Relaxed structures: F-43m InP(110) on R-3m SrZrN2(10-14)

3 cells of InP(110) on 3 of SrZrN2(10-14), with [1-1-2] along [20-2-1]; the film is strained by −0.8% and −1.8% in the plane and +1.2% along its normal. The learned potential PET-MAD placed the film on the substrate, for up to three pairs of terminations. DFT then relaxed up to 6 Å on each side of the interface, with the rest of the substrate held and the rest of the film rigid, and the same atoms of each slab alone.

The interface (33 In, 60 N, 33 P, 30 Sr and 30 Zr atoms), relaxed in r2SCAN+rVV10:
186
Lattice="0 7.0762 0 -10.1092 0 0 0 0 60.48" pbc="T T F"
Sr -8.425 6.736 7.059
Sr -5.055 6.736 7.059
Sr -1.685 6.736 7.059
N -6.747 1.75 7.28
N -3.377 1.75 7.28
N -0.007 1.75 7.28
Zr -8.423 3.191 7.489
Zr -5.053 3.191 7.489
Zr -1.683 3.191 7.489
N -6.745 4.767 7.498
N -3.376 4.767 7.498
N -0.006 4.767 7.498
N -8.426 3.311 9.569
N -5.057 3.311 9.569
N -1.687 3.311 9.569
Sr -10.108 1.275 9.73
Sr -6.738 1.275 9.73
Sr -3.368 1.275 9.73
Zr -6.74 4.92 9.691
Zr -3.371 4.92 9.691
Zr -0.001 4.92 9.691
N -8.426 6.377 9.854
N -5.056 6.377 9.854
N -1.687 6.377 9.854
N -6.74 4.934 11.985
N -3.37 4.934 11.985
N 0 4.934 11.985
Sr -8.424 2.919 12.146
Sr -5.055 2.919 12.146
Sr -1.685 2.919 12.146
Zr -8.424 6.458 12.146
Zr -5.055 6.458 12.146
Zr -1.685 6.458 12.146
N -6.74 0.905 12.307
N -3.37 0.905 12.307
N 0 0.905 12.307
N -8.424 6.538 14.422
N -5.055 6.538 14.422
N -1.685 6.538 14.422
Zr -6.74 0.986 14.583
Zr -3.37 0.986 14.583
Zr 0 0.986 14.583
Sr -6.74 4.524 14.583
Sr -3.37 4.524 14.583
Sr 0 4.524 14.583
N -8.424 2.51 14.745
N -5.055 2.51 14.745
N -1.685 2.51 14.745
N -6.74 1.067 16.86
N -3.37 1.067 16.86
N 0 1.067 16.86
Zr -8.424 2.591 17.021
Zr -5.055 2.591 17.021
Zr -1.685 2.591 17.021
Sr -8.424 6.129 17.021
Sr -5.055 6.129 17.021
Sr -1.685 6.129 17.021
N -6.74 4.115 17.182
N -3.37 4.115 17.182
N 0 4.115 17.182
N -8.424 2.671 19.297
N -5.055 2.671 19.297
N -1.685 2.671 19.297
Sr -6.74 0.657 19.458
Sr -3.37 0.657 19.458
Sr 0 0.657 19.458
Zr -6.74 4.195 19.458
Zr -3.37 4.195 19.458
Zr 0 4.195 19.458
N -8.424 5.719 19.62
N -5.055 5.719 19.62
N -1.685 5.719 19.62
N -6.74 4.276 21.734
N -3.37 4.276 21.734
N 0 4.276 21.734
Sr -8.424 2.262 21.896
Sr -5.055 2.262 21.896
Sr -1.685 2.262 21.896
Zr -8.424 5.8 21.896
Zr -5.055 5.8 21.896
Zr -1.685 5.8 21.896
N -6.74 0.248 22.057
N -3.37 0.248 22.057
N 0 0.248 22.057
N -8.424 5.881 24.172
N -5.055 5.881 24.172
N -1.685 5.881 24.172
Zr -6.74 0.329 24.333
Zr -3.37 0.329 24.333
Zr 0 0.329 24.333
Sr -6.74 3.867 24.333
Sr -3.37 3.867 24.333
Sr 0 3.867 24.333
N -8.424 1.853 24.495
N -5.055 1.853 24.495
N -1.685 1.853 24.495
N -6.729 0.415 26.602
N -3.365 0.427 26.619
N -0.005 0.409 26.627
Zr -1.683 1.862 26.74
Sr -1.67 5.516 26.716
Zr -8.412 1.876 26.829
Zr -5.057 1.862 26.767
Sr -5.069 5.523 26.772
N -10.104 3.491 26.926
N -3.376 3.461 26.893
Sr -8.403 5.551 26.893
N -6.734 3.477 26.967
N -8.48 2.03 28.931
N -5.045 2.025 28.991
N -1.66 2.041 28.98
Zr -0.111 3.519 29.001
Zr -3.354 3.615 28.967
Zr -6.633 3.5 29.056
N -1.691 5.027 29.083
N -5.059 4.969 29.182
Sr -3.34 0.063 29.356
Sr -10.085 0.102 29.528
N -8.363 5.072 29.648
Sr -6.632 0.054 29.756
In -8.509 4.597 31.791
P -7.553 2.183 31.987
P -0.981 4.517 31.996
P -4.263 7.046 32.202
In -5.159 2.257 32.657
In -1.846 6.721 32.771
P -7.606 5.783 34.065
In -8.245 1.17 34.223
In -1.479 3.592 34.29
In -5.098 5.915 34.322
P -0.694 1.182 34.356
P -4.043 3.622 34.406
In -8.299 4.762 36.328
In -1.604 0.012 36.442
P -7.503 2.341 36.379
In -4.973 2.386 36.434
P -0.725 4.721 36.436
P -4.148 7.073 36.396
In -8.327 1.207 38.508
P -0.749 1.181 38.508
P -4.119 3.54 38.508
In -1.587 3.566 38.508
P -7.489 5.899 38.508
In -4.957 5.925 38.508
P -4.119 0.002 40.614
In -1.587 0.028 40.614
P -7.489 2.361 40.614
In -4.957 2.386 40.614
In -8.327 4.745 40.614
P -0.749 4.719 40.614
In -8.327 1.207 42.719
P -0.749 1.181 42.719
P -4.119 3.54 42.719
In -1.587 3.566 42.719
P -7.489 5.899 42.719
In -4.957 5.925 42.719
P -4.119 0.002 44.825
In -1.587 0.028 44.825
P -7.489 2.361 44.825
In -4.957 2.386 44.825
In -8.327 4.745 44.825
P -0.749 4.719 44.825
In -8.327 1.207 46.93
P -0.749 1.181 46.93
P -4.119 3.54 46.93
In -1.587 3.566 46.93
P -7.489 5.899 46.93
In -4.957 5.925 46.93
In -1.599 0.009 49
In -4.969 2.368 49
In -8.339 4.727 49
P -7.507 2.334 49.059
P -0.768 4.693 49.059
P -4.137 7.052 49.059
P -0.75 1.172 51.111
P -4.12 3.531 51.111
P -7.49 5.889 51.111
In -8.327 1.195 51.219
In -1.587 3.554 51.219
In -4.957 5.912 51.219
In -5.201 2.044 52.809
In -8.57 4.403 52.809
In -1.831 6.761 52.809
P -7.601 2.201 53.475
P -0.862 4.56 53.475
P -4.231 6.919 53.475

The strained slab of F-43m InP(110) alone (33 In and 33 P atoms), relaxed in r2SCAN+rVV10:
66
Lattice="0 7.0762 0 -10.1092 0 0 0 0 34.56" pbc="T T F"
P -7.578 2.208 6.515
P -0.838 4.567 6.515
P -4.208 6.926 6.515
In -5.173 2.056 7.182
In -8.543 4.415 7.182
In -1.803 6.773 7.182
In -8.296 1.219 8.768
In -1.557 3.578 8.768
In -4.926 5.936 8.767
P -0.723 1.189 8.889
P -4.093 3.548 8.889
P -7.463 5.907 8.889
P -7.481 2.344 10.937
P -0.741 4.702 10.937
P -4.111 7.061 10.937
In -1.572 0.02 10.994
In -4.942 2.379 10.994
In -8.312 4.738 10.994
In -8.3 1.218 13.069
P -0.723 1.192 13.069
P -4.093 3.55 13.069
In -1.561 3.576 13.069
P -7.463 5.909 13.069
In -4.931 5.935 13.069
P -4.093 0.012 15.174
In -1.561 0.038 15.175
P -7.463 2.371 15.174
In -4.931 2.397 15.175
P -0.723 4.73 15.174
In -8.3 4.756 15.175
In -8.3 1.218 17.28
P -0.723 1.192 17.28
P -4.093 3.55 17.28
In -1.561 3.576 17.28
P -7.463 5.909 17.28
In -4.931 5.935 17.28
P -4.093 0.012 19.386
In -1.561 0.038 19.386
P -7.463 2.371 19.386
In -4.931 2.397 19.386
P -0.723 4.73 19.386
In -8.3 4.756 19.386
In -8.3 1.218 21.491
P -0.723 1.192 21.491
P -4.093 3.55 21.491
In -1.561 3.576 21.491
P -7.463 5.909 21.491
In -4.931 5.935 21.491
In -1.573 0.02 23.561
P -7.481 2.345 23.619
In -4.942 2.378 23.561
In -8.312 4.737 23.561
P -0.741 4.703 23.619
P -4.111 7.062 23.619
P -0.724 1.182 25.672
P -4.093 3.541 25.672
P -7.463 5.9 25.672
In -8.3 1.205 25.78
In -1.561 3.564 25.78
In -4.931 5.923 25.78
In -5.174 2.054 27.37
In -8.544 4.413 27.37
In -1.804 6.772 27.37
P -7.574 2.212 28.035
P -0.835 4.571 28.035
P -4.205 6.929 28.035
